Relaxed point defects in IrSnS (P21/c)

Each is one defect in a periodic cell, named by the atoms that it adds and removes. Nearby atoms may have rearranged, and its site needn't be the most stable one. Unless it was free, the lattice is the bulk crystal's, which may come from another functional.

One interstitial Sn atom (Ir24S24Sn25, charge +4), loosely relaxed in r2SCAN:
73
Lattice="1.4889 0 11.692 8.6449 -6.1999 -5.7164 8.6449 6.1999 -5.7164" pbc="T T T"
S 15.914 -0.772 -10.367
Sn 14.176 0.838 -9.259
Ir 14.096 -0.1 -6.757
S 16.258 0.784 -6.646
Sn 12.978 2.26 -6.374
Sn 10.576 -2.301 -4.994
Sn 10.571 3.961 -4.951
S 7.276 -0.815 -4.663
Ir 9.475 0.091 -4.625
S 13.52 -0.799 -4.548
Ir 15.684 0.09 -4.46
Ir 6.665 3.253 -3.983
S 8.799 -3.928 -3.858
Ir 6.64 -2.994 -3.927
Ir 12.903 -2.994 -3.852
S 8.856 2.341 -3.919
Ir 12.911 3.201 -3.877
Sn 11.785 0.86 -3.486
Sn 9.47 -1.118 -2.339
Sn 9.376 5.415 -2.031
Sn 15.608 -0.8 -1.943
S 7.317 0.756 -1.848
S 6.108 3.928 -1.763
S 6.073 -2.328 -1.715
S 12.306 -2.26 -1.661
Ir 8.276 2.992 -1.683
Ir 8.238 -3.26 -1.64
Ir 5.438 -0.101 -0.984
Ir 17.971 -0.071 -0.861
Ir 11.585 0.008 -0.922
S 13.831 0.839 -0.847
Sn 4.359 2.285 -0.652
Sn 10.813 2.616 -0.613
Sn 10.6 -3.914 -0.539
Sn 9.022 0.615 -0.135
Sn 8.117 -2.344 0.908
Sn 8.149 3.936 0.872
Sn 14.42 -2.226 0.952
S 4.855 -0.8 1.152
Ir 0.793 0.102 1.171
Ir 13.292 0.126 1.337
S 11.199 -0.812 1.365
Ir 7.031 0.063 1.39
Ir 10.549 3.284 1.942
S 6.409 -3.935 1.973
S 12.685 -3.88 2.042
Ir 10.516 -2.983 1.962
S 6.42 2.281 1.986
S 12.71 2.33 2.06
Sn 3.139 0.855 2.243
Sn 9.387 -5.354 2.347
Sn 9.522 0.965 2.567
Sn 6.989 -0.836 3.856
Sn 13.249 -0.831 3.862
S 3.8 -2.154 3.977
S 9.972 3.96 4.15
Ir 5.867 -3.174 4.163
Ir 12.13 -3.193 4.231
S 9.952 -2.304 4.164
Ir 12.133 3.032 4.234
Ir 5.849 3.053 4.172
Ir 3.093 -0.049 4.77
Ir 9.314 -0.086 4.879
S 11.528 0.829 4.929
S 5.239 0.852 4.859
Sn 8.22 2.342 5.212
Sn 8.21 -3.928 5.253
Sn 5.784 -2.27 6.69
S 2.508 -0.747 6.972
Ir 4.673 0.112 7.076
Sn 7.008 0.904 7.948
Sn 4.575 -0.81 9.581
S 2.856 0.814 10.665

One interstitial Sn atom (Ir24S24Sn25, charge -2), loosely relaxed in r2SCAN:
73
Lattice="1.4889 0 11.692 8.6449 -6.1999 -5.7164 8.6449 6.1999 -5.7164" pbc="T T T"
S 15.961 -0.849 -10.382
Sn 14.162 0.701 -9.258
Ir 14.141 -0.152 -6.73
S 10.274 0.835 -6.729
S 16.297 0.777 -6.653
Sn 13.042 2.236 -6.356
Sn 10.598 3.922 -4.954
Sn 10.615 -2.262 -4.946
S 13.595 -0.847 -4.537
Ir 9.732 0.165 -4.514
Ir 15.762 0.056 -4.442
Sn 7.441 -0.874 -4.327
Ir 6.615 -3.192 -3.861
Ir 12.934 -3.042 -3.855
Ir 6.679 3.185 -3.948
Ir 12.928 3.16 -3.85
S 8.825 -3.937 -3.84
S 8.912 2.29 -3.835
Sn 5.475 0.881 -3.51
Sn 11.953 0.799 -3.407
Sn 9.329 5.351 -2.057
Sn 9.439 -0.843 -2.024
Sn 15.679 -0.858 -1.937
S 6.077 -2.341 -1.71
S 12.371 -2.326 -1.655
Ir 8.274 2.978 -1.653
S 12.278 3.849 -1.653
S 6.114 3.88 -1.735
Ir 8.279 -3.208 -1.617
Ir 5.445 -0.094 -0.987
S 7.632 0.779 -0.977
Ir 11.756 -0.145 -0.928
Ir 18.014 -0.077 -0.873
S 13.921 0.727 -0.826
Sn 4.363 2.265 -0.654
Sn 10.603 2.208 -0.553
Sn 10.596 -3.928 -0.549
Sn 8.198 -2.282 0.87
Sn 8.211 3.899 0.859
Sn 14.458 -2.337 0.95
S 4.838 -0.813 1.13
Ir 0.826 0.078 1.155
Ir 7.09 0.093 1.223
S 11.155 -0.835 1.257
Ir 13.331 0.014 1.353
S 6.468 2.283 1.946
Ir 10.547 3.167 1.924
S 6.457 -3.957 1.961
S 12.686 -3.924 2.032
Ir 10.532 -3.022 1.951
S 12.72 2.256 2.031
Sn 9.434 -5.375 2.346
Sn 3.123 0.832 2.261
Sn 9.432 0.82 2.332
Sn 6.531 -0.958 3.473
Sn 13.294 -0.86 3.867
S 9.993 -2.24 4.134
Ir 5.904 2.993 4.148
S 10.061 3.954 4.113
Ir 5.812 -3.288 4.16
Ir 12.231 3.036 4.218
Ir 12.156 -3.205 4.255
Ir 2.959 -0.101 4.775
Ir 9.692 0.014 4.76
S 5.063 0.822 4.771
Sn 8.338 2.312 5.207
Sn 8.217 -3.906 5.259
S 7.518 -0.177 5.458
Sn 5.832 -2.282 6.671
S 2.465 -0.826 6.962
Ir 4.612 0.101 7.056
Sn 4.624 -0.809 9.538
S 2.891 0.818 10.662

One interstitial Sn atom (Ir24S24Sn25, charge +3, atomic moments summing to 0.8 μB), loosely relaxed in r2SCAN:
73
Lattice="1.4889 0 11.692 8.6449 -6.1999 -5.7164 8.6449 6.1999 -5.7164" pbc="T T T"
S 15.914 -0.778 -10.367
Sn 14.177 0.835 -9.26
Ir 14.098 -0.096 -6.754
S 16.259 0.789 -6.647
Sn 12.981 2.271 -6.379
Sn 10.579 -2.302 -4.994
Sn 10.578 3.962 -4.956
S 7.27 -0.809 -4.652
Ir 9.486 0.09 -4.622
S 13.52 -0.799 -4.545
Ir 15.687 0.087 -4.459
Ir 6.656 3.244 -3.974
S 8.799 -3.928 -3.863
Ir 6.639 -2.999 -3.931
Ir 12.902 -2.994 -3.853
S 8.859 2.345 -3.922
Ir 12.915 3.203 -3.878
Sn 11.789 0.865 -3.482
Sn 9.474 -1.109 -2.332
Sn 9.371 5.417 -2.036
Sn 15.607 -0.802 -1.942
S 7.371 0.74 -1.881
S 6.111 3.923 -1.755
S 6.066 -2.314 -1.729
S 12.306 -2.26 -1.653
Ir 8.29 2.997 -1.686
Ir 8.237 -3.253 -1.642
Ir 5.444 -0.092 -1.017
Ir 17.968 -0.069 -0.863
Ir 11.588 0.009 -0.917
S 13.835 0.834 -0.844
Sn 4.365 2.277 -0.65
Sn 10.815 2.61 -0.609
Sn 10.597 -3.913 -0.542
Sn 9.005 0.62 -0.142
Sn 8.113 -2.339 0.905
Sn 8.149 3.93 0.871
Sn 14.418 -2.231 0.957
S 4.878 -0.79 1.157
Ir 0.796 0.102 1.163
Ir 13.296 0.122 1.342
S 11.192 -0.806 1.371
Ir 7.031 0.066 1.395
Ir 10.543 3.276 1.945
S 6.412 -3.935 1.976
S 12.679 -3.883 2.037
Ir 10.51 -2.983 1.959
S 6.422 2.277 1.992
S 12.708 2.329 2.059
Sn 3.147 0.851 2.236
Sn 9.388 -5.355 2.344
Sn 9.497 0.956 2.574
Sn 6.994 -0.835 3.85
Sn 13.251 -0.829 3.863
S 3.798 -2.156 3.976
Ir 5.867 -3.178 4.168
Ir 12.133 -3.19 4.231
S 9.953 -2.296 4.165
Ir 12.13 3.035 4.23
Ir 5.847 3.051 4.177
S 9.966 3.955 4.155
Ir 3.081 -0.049 4.755
Ir 9.323 -0.086 4.894
S 5.241 0.847 4.864
S 11.528 0.829 4.929
Sn 8.213 2.329 5.227
Sn 8.211 -3.921 5.251
Sn 5.782 -2.261 6.687
S 2.499 -0.751 6.969
Ir 4.651 0.114 7.057
Sn 6.971 0.892 8.003
Sn 4.585 -0.805 9.576
S 2.854 0.817 10.656

One interstitial Sn atom (Ir24S24Sn25, charge +1, atomic moments summing to 0.9 μB), loosely relaxed in r2SCAN:
73
Lattice="1.4889 0 11.692 8.6449 -6.1999 -5.7164 8.6449 6.1999 -5.7164" pbc="T T T"
S 15.915 -0.786 -10.36
Sn 14.193 0.835 -9.257
Ir 14.109 -0.098 -6.748
S 16.262 0.798 -6.646
Sn 12.986 2.271 -6.384
Sn 10.58 -2.299 -4.987
Sn 10.588 3.967 -4.959
S 7.262 -0.802 -4.654
Ir 9.491 0.085 -4.622
S 13.524 -0.804 -4.547
Ir 15.697 0.082 -4.452
Ir 6.649 3.233 -3.972
S 8.804 -3.929 -3.865
Ir 6.647 -3.004 -3.934
Ir 12.905 -2.997 -3.857
S 8.867 2.354 -3.929
Ir 12.921 3.206 -3.886
Sn 11.795 0.867 -3.495
Sn 9.464 -1.091 -2.323
Sn 9.368 5.419 -2.036
Sn 15.588 -0.791 -1.929
S 7.401 0.726 -1.912
S 6.049 -2.3 -1.749
S 12.299 -2.242 -1.652
Ir 8.307 2.996 -1.684
S 6.118 3.915 -1.749
Ir 8.234 -3.24 -1.638
Ir 5.427 -0.084 -1.051
Ir 11.556 0.028 -0.98
Ir 17.958 -0.075 -0.862
S 13.819 0.821 -0.849
Sn 4.365 2.273 -0.646
Sn 10.84 2.601 -0.606
Sn 10.593 -3.903 -0.545
Sn 8.971 0.659 -0.169
Sn 8.12 -2.328 0.901
Sn 8.158 3.926 0.877
Sn 14.412 -2.23 0.969
S 4.904 -0.781 1.166
Ir 0.799 0.098 1.166
S 11.175 -0.793 1.378
Ir 7.036 0.069 1.398
Ir 13.348 0.125 1.409
Ir 10.545 3.258 1.943
S 6.419 -3.935 1.98
S 12.666 -3.888 2.039
Ir 10.492 -3 1.955
S 6.43 2.27 2.001
S 12.727 2.316 2.074
Sn 3.155 0.848 2.23
Sn 9.39 -5.359 2.349
Sn 9.507 0.914 2.557
Sn 7 -0.828 3.848
Sn 13.254 -0.837 3.866
S 3.802 -2.149 3.971
Ir 5.873 -3.174 4.173
Ir 12.137 -3.194 4.249
S 9.948 -2.296 4.163
Ir 12.129 3.039 4.237
Ir 5.84 3.058 4.181
S 9.958 3.944 4.156
Ir 3.066 -0.042 4.743
Ir 9.332 -0.082 4.901
S 11.532 0.826 4.93
S 5.241 0.851 4.871
Sn 8.203 2.318 5.23
Sn 8.206 -3.924 5.253
Sn 5.783 -2.26 6.689
S 2.491 -0.762 6.968
Ir 4.628 0.111 7.037
Sn 6.937 0.879 8.044
Sn 4.579 -0.799 9.571
S 2.843 0.816 10.654

One interstitial Sn atom (Ir24S24Sn25, charge -1, atomic moments summing to 0.8 μB), loosely relaxed in r2SCAN:
73
Lattice="1.4889 0 11.692 8.6449 -6.1999 -5.7164 8.6449 6.1999 -5.7164" pbc="T T T"
S 15.963 -0.852 -10.385
Sn 14.16 0.68 -9.262
Ir 14.132 -0.151 -6.731
S 16.295 0.776 -6.653
Sn 13.025 2.226 -6.349
Sn 10.607 3.921 -4.955
Sn 10.619 -2.263 -4.949
S 13.592 -0.844 -4.536
Ir 15.752 0.058 -4.452
Ir 9.712 0.177 -4.531
Sn 7.498 -0.948 -4.321
Ir 6.69 3.184 -3.955
Ir 12.936 -3.038 -3.856
S 8.825 -3.953 -3.832
Ir 6.601 -3.211 -3.846
S 8.916 2.295 -3.841
Ir 12.946 3.174 -3.844
Sn 5.437 0.915 -3.5
Sn 11.946 0.811 -3.417
Sn 9.341 5.35 -2.06
Sn 9.446 -0.84 -2.01
Sn 15.672 -0.851 -1.944
S 6.074 -2.36 -1.696
S 12.373 -2.322 -1.657
Ir 8.277 2.976 -1.658
S 6.113 3.875 -1.737
S 12.31 3.868 -1.659
Ir 8.278 -3.216 -1.621
Ir 5.452 -0.112 -1.013
S 7.641 0.778 -0.972
Ir 11.762 -0.132 -0.936
Ir 18.013 -0.086 -0.877
S 13.922 0.749 -0.832
Sn 10.604 -3.933 -0.556
Sn 10.618 2.228 -0.568
Sn 4.362 2.26 -0.647
Sn 8.197 -2.288 0.861
Sn 14.456 -2.329 0.946
Sn 8.206 3.904 0.852
S 4.864 -0.81 1.132
Ir 0.829 0.073 1.15
Ir 7.086 0.091 1.218
S 11.156 -0.836 1.251
Ir 13.327 0.02 1.347
Ir 10.527 -3.021 1.95
S 6.465 2.285 1.942
Ir 10.544 3.171 1.916
S 6.462 -3.95 1.956
S 12.679 -3.919 2.028
S 12.713 2.25 2.032
Sn 9.431 -5.379 2.338
Sn 3.136 0.826 2.252
Sn 9.432 0.828 2.3
Sn 6.693 -0.951 3.524
Sn 13.278 -0.854 3.868
S 9.972 -2.263 4.134
Ir 5.903 2.994 4.147
S 10.057 3.954 4.103
Ir 5.847 -3.267 4.166
Ir 12.213 3.024 4.218
Ir 12.152 -3.202 4.252
Ir 9.595 0.001 4.734
Ir 2.985 -0.104 4.761
S 5.093 0.821 4.773
S 11.689 0.823 4.939
Sn 8.335 2.342 5.191
Sn 8.219 -3.93 5.27
S 7.472 -0.113 5.65
Sn 5.82 -2.29 6.686
S 2.461 -0.826 6.95
Ir 4.6 0.103 7.062
Sn 4.612 -0.821 9.539
S 2.887 0.817 10.659

One interstitial Ir atom (Ir25S24Sn24, charge -1), loosely relaxed in r2SCAN:
73
Lattice="1.4889 0 11.692 8.6449 -6.1999 -5.7164 8.6449 6.1999 -5.7164" pbc="T T T"
S 15.907 -0.808 -10.371
Sn 14.178 0.826 -9.284
Ir 14.1 -0.091 -6.786
S 16.218 0.902 -6.588
Sn 12.99 2.272 -6.397
Sn 10.551 -2.283 -4.956
Sn 10.571 3.902 -5.005
S 7.271 -0.81 -4.659
S 13.485 -0.798 -4.571
Ir 9.448 0.078 -4.575
Ir 15.592 0.093 -4.391
Ir 6.636 -3.011 -3.956
Ir 6.644 3.178 -3.967
Ir 12.899 -3.001 -3.896
S 8.81 2.259 -3.899
Ir 12.897 3.185 -3.883
S 8.822 -3.915 -3.846
Sn 5.54 0.824 -3.586
Sn 11.783 0.833 -3.486
Sn 9.511 5.143 -2.309
Sn 9.377 -0.819 -2.059
Sn 15.615 -0.839 -1.936
S 6.073 -2.284 -1.768
S 6.111 3.905 -1.755
Ir 8.251 -3.157 -1.664
S 12.367 -2.269 -1.697
Ir 8.262 2.937 -1.7
S 12.35 3.916 -1.682
Ir 5.457 -0.095 -1.067
Ir 11.72 -0.079 -0.973
S 7.623 0.78 -0.963
Ir 17.945 -0.086 -0.852
S 13.889 0.817 -0.865
Sn 4.356 2.276 -0.688
Sn 10.623 -3.927 -0.603
Sn 10.607 2.275 -0.563
Ir 9.414 6.098 0.013
Sn 8.149 3.902 0.843
Sn 8.179 -2.266 0.858
Sn 14.43 -2.281 0.934
S 4.883 -0.816 1.119
Ir 0.812 0.09 1.1
S 11.156 -0.798 1.224
Ir 7.053 0.081 1.24
Ir 13.322 0.09 1.325
Ir 10.526 -2.974 1.939
S 6.424 -3.891 1.965
S 12.696 -3.91 2.021
S 6.41 2.274 1.95
S 12.675 2.287 2.023
Ir 10.491 3.146 1.97
Sn 3.165 0.854 2.16
Sn 9.397 0.802 2.323
Sn 9.376 -5.263 2.457
Sn 6.976 -0.822 3.761
Sn 13.247 -0.831 3.837
Ir 5.87 -3.183 4.15
S 9.963 -2.285 4.14
Ir 5.883 3.014 4.137
S 9.931 3.888 4.14
Ir 12.134 -3.183 4.228
Ir 12.135 3.001 4.226
Ir 3.177 -0.064 4.556
Ir 9.332 -0.102 4.832
S 5.286 0.789 4.821
S 11.505 0.792 4.918
Sn 8.203 -3.913 5.245
Sn 8.211 2.259 5.218
Sn 5.771 -2.261 6.658
Ir 4.71 0.095 7.075
S 2.482 -0.767 7.171
Sn 4.593 -0.83 9.543
S 2.855 0.81 10.624

One interstitial Ir atom (Ir25S24Sn24, charge -3), loosely relaxed in r2SCAN:
73
Lattice="1.4889 0 11.692 8.6449 -6.1999 -5.7164 8.6449 6.1999 -5.7164" pbc="T T T"
S 15.913 -0.811 -10.366
Sn 14.177 0.83 -9.288
Ir 14.012 -0.108 -6.861
S 16.291 0.792 -6.877
Sn 12.998 2.251 -6.401
Sn 10.572 -2.264 -4.964
Sn 10.578 3.912 -4.98
S 7.282 -0.805 -4.655
S 13.521 -0.785 -4.577
Ir 9.456 0.091 -4.572
Ir 15.645 0.055 -4.273
Ir 6.635 -3.011 -3.979
Ir 6.645 3.173 -3.974
S 8.842 -3.89 -3.878
Ir 12.901 -3.01 -3.898
S 8.821 2.275 -3.882
Ir 12.908 3.172 -3.887
Sn 5.553 0.821 -3.582
Sn 11.817 0.808 -3.504
Sn 9.408 5.237 -2.236
Sn 9.382 -0.8 -2.06
Sn 15.614 -0.857 -1.898
S 6.094 -2.292 -1.769
S 6.074 3.916 -1.773
Ir 8.28 -3.132 -1.706
S 12.366 -2.266 -1.704
Ir 8.242 2.966 -1.685
S 12.334 3.926 -1.697
Ir 5.466 -0.096 -1.063
Ir 11.716 -0.066 -0.983
S 7.622 0.793 -0.96
S 13.888 0.825 -0.857
Ir 17.948 -0.091 -0.836
Sn 4.352 2.279 -0.692
Sn 10.611 -3.927 -0.606
Sn 10.597 2.291 -0.569
Ir 9.415 6.178 0.138
Sn 8.178 -2.294 0.832
Sn 14.422 -2.281 0.944
Sn 8.164 3.916 0.863
S 4.888 -0.83 1.113
Ir 0.82 0.086 1.101
S 11.153 -0.799 1.215
Ir 7.059 0.063 1.24
Ir 13.308 0.093 1.319
Ir 10.531 -2.971 1.942
S 6.444 -3.926 1.956
S 12.697 -3.922 2.023
S 6.409 2.262 1.958
S 12.678 2.284 2.03
Ir 10.492 3.125 1.977
Sn 3.159 0.853 2.147
Sn 9.392 0.79 2.32
Sn 9.373 -5.24 2.501
Sn 6.963 -0.816 3.761
Sn 13.214 -0.832 3.834
Ir 5.867 -3.178 4.147
S 9.952 -2.281 4.139
S 9.928 3.882 4.146
Ir 12.125 -3.184 4.232
Ir 5.877 3.006 4.153
Ir 12.14 3.002 4.246
Ir 3.152 -0.049 4.523
Ir 9.32 -0.098 4.833
S 5.263 0.782 4.829
S 11.493 0.796 4.917
Sn 8.195 -3.917 5.244
Sn 8.203 2.257 5.22
Sn 5.772 -2.261 6.659
Ir 4.743 0.092 7.108
S 2.493 -0.791 7.212
Sn 4.599 -0.839 9.551
S 2.856 0.802 10.627

One interstitial S atom (Ir24S25Sn24, charge +2), loosely relaxed in r2SCAN:
73
Lattice="1.4889 0 11.692 8.6449 -6.1999 -5.7164 8.6449 6.1999 -5.7164" pbc="T T T"
S 15.916 -0.82 -10.37
S 15.989 0.715 -7.56
Ir 14.041 -0.093 -6.777
Sn 12.968 2.271 -6.374
Sn 10.581 -2.252 -4.975
Sn 10.549 3.903 -4.975
S 7.26 -0.815 -4.662
S 13.511 -0.8 -4.568
Ir 9.427 0.078 -4.557
Ir 15.657 0.125 -4.401
Ir 6.647 -3.004 -3.972
Ir 6.633 3.185 -3.953
S 8.85 -3.874 -3.93
Ir 12.906 -3.018 -3.888
S 8.793 2.275 -3.865
Ir 12.886 3.189 -3.866
Sn 5.529 0.819 -3.569
Sn 11.778 0.831 -3.494
Sn 9.521 5.215 -2.161
Sn 9.356 -0.823 -2.042
Sn 15.627 -0.833 -1.914
S 6.074 -2.294 -1.775
S 6.032 3.878 -1.772
Ir 8.244 -3.25 -1.67
S 12.385 -2.237 -1.722
Ir 8.237 3.005 -1.652
S 12.34 3.893 -1.66
Ir 5.452 -0.11 -1.061
Ir 11.702 -0.089 -0.987
S 7.616 0.8 -0.959
S 13.861 0.816 -0.885
Ir 17.976 -0.101 -0.846
Sn 4.327 2.252 -0.676
Sn 10.781 -3.869 -0.605
Sn 10.585 2.26 -0.568
S 8.491 -5.281 -0.18
Sn 14.414 -2.286 0.936
Sn 8.165 -2.247 0.875
Sn 8.129 3.916 0.865
S 4.878 -0.815 1.136
Ir 0.825 0.085 1.127
S 11.12 -0.812 1.218
Ir 7.046 0.089 1.234
Ir 13.265 0.083 1.299
Ir 10.514 -2.999 1.908
S 6.424 2.283 1.94
Ir 10.492 3.202 1.932
S 6.395 -3.899 1.977
S 12.694 -3.913 2.035
S 12.656 2.298 2.019
Sn 3.171 0.83 2.217
Sn 9.392 0.834 2.329
Sn 15.56 0.84 2.275
Sn 9.459 -5.361 2.444
Sn 6.971 -0.824 3.754
Sn 13.191 -0.819 3.821
S 9.955 -2.289 4.125
Ir 5.882 3.01 4.136
S 9.948 3.905 4.136
Ir 5.86 -3.186 4.154
Ir 12.117 -3.192 4.212
Ir 12.116 3.005 4.222
Ir 3.127 -0.1 4.722
Ir 9.32 -0.101 4.838
S 5.265 0.814 4.845
S 11.48 0.808 4.931
Sn 8.216 -3.916 5.204
Sn 8.218 2.267 5.226
Sn 5.767 -2.264 6.652
S 2.486 -0.799 6.938
Ir 4.667 0.097 7.043
Sn 4.588 -0.837 9.547
S 2.865 0.807 10.645

One interstitial S atom (Ir24S25Sn24, charge +4), relaxed in r2SCAN:
73
Lattice="1.4889 0 11.692 8.6449 -6.1999 -5.7164 8.6449 6.1999 -5.7164" pbc="T T T"
S 15.888 -0.817 -10.4
Sn 14.14 0.808 -9.312
Ir 14.009 -0.167 -6.783
S 15.861 0.97 -6.505
Sn 12.932 2.27 -6.393
Sn 10.519 -2.28 -4.957
Sn 10.538 3.884 -5.016
S 7.243 -0.825 -4.662
S 13.451 -0.832 -4.573
Ir 9.407 0.076 -4.562
Ir 15.596 0.099 -4.406
S 8.746 -3.928 -3.964
Ir 6.625 -3.027 -3.959
Ir 6.62 3.178 -3.953
Ir 12.878 -3.028 -3.898
S 8.766 2.252 -3.874
Ir 12.873 3.187 -3.885
Sn 5.539 0.808 -3.572
Sn 11.745 0.835 -3.5
Sn 9.384 5.106 -2.358
Sn 9.341 -0.861 -2.052
Sn 15.594 -0.82 -1.922
S 6.061 -2.277 -1.791
S 12.422 -2.145 -1.791
S 5.984 3.849 -1.789
Ir 8.176 -3.269 -1.656
S 12.298 3.911 -1.694
Ir 8.199 2.963 -1.639
Ir 5.443 -0.114 -1.072
S 9.487 -5.239 -1.009
Ir 11.688 -0.078 -0.975
Ir 17.945 -0.101 -0.9
S 7.611 0.778 -0.949
S 13.854 0.832 -0.858
Sn 4.296 2.229 -0.675
Sn 10.563 2.268 -0.559
Sn 11.247 -3.697 -0.328
Sn 8.162 -2.278 0.861
Sn 14.44 -2.246 0.946
Sn 8.131 3.947 0.866
S 4.871 -0.827 1.126
Ir 0.785 0.077 1.07
Ir 7.03 0.082 1.231
S 11.118 -0.757 1.258
Ir 13.281 0.107 1.315
S 6.408 2.284 1.938
Ir 10.497 3.206 1.93
S 6.382 -3.896 1.986
Ir 10.507 -2.958 1.983
S 12.66 2.3 2.005
S 12.744 -3.907 2.11
Sn 3.15 0.809 2.167
Sn 9.37 -5.358 2.296
Sn 9.363 0.848 2.332
Sn 6.976 -0.853 3.733
Sn 13.137 -0.813 3.808
Ir 5.851 3.005 4.145
S 9.918 3.907 4.106
Ir 5.821 -3.18 4.15
Ir 12.086 -3.201 4.23
S 9.912 -2.295 4.161
Ir 12.097 3.003 4.2
Ir 3.097 -0.042 4.707
Ir 9.299 -0.106 4.84
S 5.295 0.79 4.861
S 11.451 0.807 4.927
Sn 8.176 -3.941 5.192
Sn 8.207 2.262 5.221
Sn 5.761 -2.274 6.659
S 2.527 -0.81 6.99
Ir 4.67 0.094 7.042
Sn 4.577 -0.842 9.56
S 2.82 0.8 10.595

One interstitial S atom (Ir24S25Sn24, charge -2), loosely relaxed in r2SCAN:
73
Lattice="1.4889 0 11.692 8.6449 -6.1999 -5.7164 8.6449 6.1999 -5.7164" pbc="T T T"
S 15.935 -0.806 -10.347
Sn 14.152 0.84 -9.321
S 16.18 0.841 -7.127
Ir 14.035 -0.086 -6.829
Sn 13.001 2.266 -6.392
S 17.515 0.218 -5.581
Sn 10.577 -2.257 -4.963
Sn 10.58 3.912 -4.969
S 7.289 -0.803 -4.663
S 13.503 -0.808 -4.559
Ir 9.468 0.097 -4.559
Ir 15.632 0.008 -4.279
Ir 6.642 -3.009 -3.994
Ir 6.666 3.184 -3.958
S 8.851 -3.878 -3.909
Ir 12.891 -3.029 -3.887
S 8.827 2.279 -3.867
Ir 12.919 3.168 -3.895
Sn 5.585 0.824 -3.559
Sn 11.816 0.817 -3.496
Sn 9.46 5.232 -2.189
Sn 9.391 -0.797 -2.057
Sn 15.642 -0.868 -1.854
S 6.095 -2.278 -1.782
S 6.06 3.909 -1.776
Ir 8.278 -3.128 -1.732
S 12.361 -2.284 -1.688
Ir 8.247 2.993 -1.652
S 12.356 3.912 -1.695
Ir 5.475 -0.098 -1.056
Ir 11.726 -0.078 -0.979
S 7.634 0.796 -0.946
S 13.894 0.817 -0.864
Ir 17.977 -0.107 -0.84
Sn 4.352 2.268 -0.676
Sn 10.617 -3.944 -0.619
Sn 10.612 2.287 -0.583
Sn 8.189 -2.308 0.826
Sn 8.115 3.839 0.893
Sn 14.434 -2.286 0.961
S 4.896 -0.84 1.117
Ir 0.825 0.085 1.109
S 11.15 -0.813 1.211
Ir 7.07 0.053 1.255
Ir 13.308 0.088 1.32
Ir 10.545 -3 1.909
Ir 10.49 3.176 1.921
S 6.456 -3.929 1.965
S 6.399 2.23 1.986
S 12.674 2.295 2.031
S 12.742 -3.916 2.057
Sn 3.176 0.821 2.181
Sn 9.408 0.81 2.32
Sn 9.519 -5.303 2.509
Sn 6.962 -0.815 3.774
Sn 13.211 -0.818 3.839
S 9.96 -2.285 4.128
S 9.958 3.884 4.138
Ir 5.885 -3.185 4.158
Ir 12.136 -3.178 4.231
Ir 5.882 3.001 4.177
Ir 12.144 3.005 4.25
Ir 3.098 -0.113 4.569
Ir 9.321 -0.097 4.825
S 5.259 0.785 4.881
S 11.497 0.803 4.918
Sn 8.218 -3.921 5.226
Sn 8.217 2.254 5.231
Sn 5.78 -2.254 6.665
S 2.51 -0.794 6.969
Ir 4.775 0.11 7.153
Sn 4.609 -0.843 9.568
S 2.89 0.811 10.655

One interstitial S atom (Ir24S25Sn24, charge -4), loosely relaxed in r2SCAN:
73
Lattice="1.4889 0 11.692 8.6449 -6.1999 -5.7164 8.6449 6.1999 -5.7164" pbc="T T T"
S 15.966 -0.839 -10.396
Sn 14.357 0.794 -9.284
Sn 11.763 -0.877 -7.773
Ir 14.112 -0.087 -6.759
S 16.27 0.813 -6.681
Sn 13 2.263 -6.381
Sn 10.554 3.932 -4.952
Sn 10.55 -2.26 -4.949
S 7.288 -0.781 -4.661
S 13.533 -0.802 -4.587
Ir 9.439 0.1 -4.588
Ir 15.699 0.119 -4.464
Ir 6.716 -3.004 -3.987
Ir 6.651 3.178 -3.995
S 8.854 -3.915 -3.863
Ir 12.899 -3.015 -3.92
S 8.821 2.292 -3.882
Ir 12.909 3.199 -3.928
Sn 5.564 0.849 -3.559
Sn 11.81 0.837 -3.547
Sn 9.3 -0.853 -2.095
Sn 9.318 5.372 -2.076
Sn 15.556 -0.766 -1.938
S 6.055 -2.302 -1.792
S 6.035 3.92 -1.789
S 12.294 3.948 -1.757
Ir 8.248 -3.191 -1.656
S 12.303 -2.269 -1.734
Ir 8.185 3.03 -1.704
Ir 11.585 -0.119 -1.172
Ir 5.43 -0.095 -1.071
S 7.578 0.797 -1.008
Ir 17.941 -0.071 -0.898
S 13.849 0.778 -0.821
Sn 10.425 2.145 -0.725
Sn 4.319 2.257 -0.686
Sn 10.606 -3.911 -0.606
Sn 8.197 -2.242 0.83
S 12.284 2.927 0.779
Sn 8.102 3.969 0.796
Sn 14.444 -2.31 0.931
S 4.893 -0.801 1.113
Ir 0.818 0.084 1.128
S 11.236 -0.735 1.207
Ir 7.075 0.106 1.228
Ir 13.554 0.001 1.558
S 6.448 -3.869 1.932
Ir 10.513 -2.993 1.909
S 6.435 2.309 1.928
Ir 10.355 3.31 1.923
S 12.699 -3.904 2.063
Sn 3.161 0.834 2.184
Sn 9.386 -5.33 2.316
Sn 9.464 0.834 2.272
S 13.232 2.13 2.405
Sn 6.939 -0.755 3.726
Ir 5.903 -3.119 4.122
S 9.928 -2.278 4.103
Ir 5.852 3.042 4.127
S 9.9 3.906 4.119
Ir 12.106 -3.189 4.265
Ir 12.098 2.987 4.291
Ir 2.968 -0.08 4.586
Ir 9.293 -0.073 4.793
S 5.184 0.817 4.852
S 11.477 0.803 4.921
Sn 8.198 -3.92 5.202
Sn 8.182 2.281 5.188
Sn 5.965 -2.082 6.589
S 2.431 -0.645 6.936
Ir 4.758 0.144 7.195
Sn 4.555 -0.849 9.573
S 2.833 0.804 10.633
